Relaxed structures: Pm-3m ZrRh3(100) on Fm-3m BaO(100)

1 cell of ZrRh3(100) on 1 of BaO(100), with [001] along [011]; the film is strained by −0.5% and −0.5% in the plane and +0.7% along its normal. The learned potential PET-MAD placed the film on the substrate, for up to three pairs of terminations. DFT then relaxed up to 6 Å on each side of the interface, with the rest of the substrate held and the rest of the film rigid, and the same atoms of each slab alone.

The interface (7 Ba, 7 O, 9 Rh and 3 Zr atoms), relaxed in r2SCAN+rVV10:
26
Lattice="3.9007 0 0 0 3.9007 0 0 0 43.2" pbc="T T F"
Ba 3.9 3.9 7.274
O 1.946 1.942 7.412
O 3.893 0.004 9.945
Ba 1.953 1.954 10.003
Ba 0 0 12.784
O 1.95 1.95 12.784
O 0 0 15.542
Ba 1.95 1.95 15.542
Ba 0 0 18.3
O 1.95 1.95 18.3
Ba 1.955 1.949 21.047
O 0.007 3.898 20.978
Ba 0.015 3.898 23.775
O 1.966 1.947 24.011
Zr 1.968 1.947 26.124
Rh 0.018 3.897 26.371
Rh 0.018 1.947 28.186
Rh 1.969 3.897 28.186
Zr 1.969 1.947 30.121
Rh 0.019 3.897 30.215
Rh 0.018 1.946 32.134
Rh 1.969 3.898 32.134
Zr 1.97 1.95 34.088
Rh 0.019 3.898 34.112
Rh 0.021 1.943 35.95
Rh 1.971 3.898 35.95

The strained slab of Pm-3m ZrRh3(100) alone (9 Rh and 3 Zr atoms), relaxed in r2SCAN+rVV10:
12
Lattice="3.9007 0 0 0 3.9007 0 0 0 23.04" pbc="T T F"
Rh 0.022 3.897 6.691
Zr 1.972 1.947 6.753
Rh 0.022 1.947 8.607
Rh 1.972 3.897 8.607
Zr 1.972 1.947 10.549
Rh 0.022 3.897 10.624
Rh 0.021 1.946 12.544
Rh 1.972 3.898 12.545
Zr 1.973 1.949 14.499
Rh 0.021 3.898 14.523
Rh 0.024 1.943 16.36
Rh 1.974 3.898 16.36

The interface (7 Ba, 7 O, 9 Rh and 3 Zr atoms), relaxed in r2SCAN+rVV10:
26
Lattice="3.9007 0 0 0 3.9007 0 0 0 43.2" pbc="T T F"
Ba 3.9 3.9 7.235
O 1.946 1.942 7.373
O 3.893 0.004 9.907
Ba 1.953 1.954 9.965
Ba 0 0 12.745
O 1.95 1.95 12.745
O 0 0 15.503
Ba 1.95 1.95 15.503
Ba 0 0 18.262
O 1.95 1.95 18.262
O 3.893 0.001 20.978
Ba 1.953 1.951 21.021
Ba 0 0.001 23.71
O 1.964 1.951 23.806
Rh 1.99 1.949 26.113
Rh 0.05 3.899 26.43
Rh 0.043 1.949 28.212
Zr 1.996 3.899 28.244
Rh 1.994 1.949 30.182
Rh 0.044 3.899 30.192
Zr 1.993 3.9 32.143
Rh 0.045 1.949 32.162
Rh 1.995 1.948 34.138
Rh 0.044 3.898 34.137
Zr 1.996 3.898 35.996
Rh 0.046 1.947 36.067

The strained slab of Pm-3m ZrRh3(100) alone (9 Rh and 3 Zr atoms), relaxed in r2SCAN+rVV10:
12
Lattice="3.9007 0 0 0 3.9007 0 0 0 23.04" pbc="T T F"
Rh 0.046 0 6.624
Rh 1.997 1.952 6.624
Zr 1.996 0.002 8.531
Rh 0.046 1.952 8.533
Rh 0.046 0.001 10.483
Rh 1.997 1.952 10.483
Zr 1.995 0.002 12.437
Rh 0.047 1.952 12.456
Rh 0.046 0 14.431
Rh 1.997 1.951 14.432
Zr 1.998 0.001 16.29
Rh 0.048 1.95 16.362
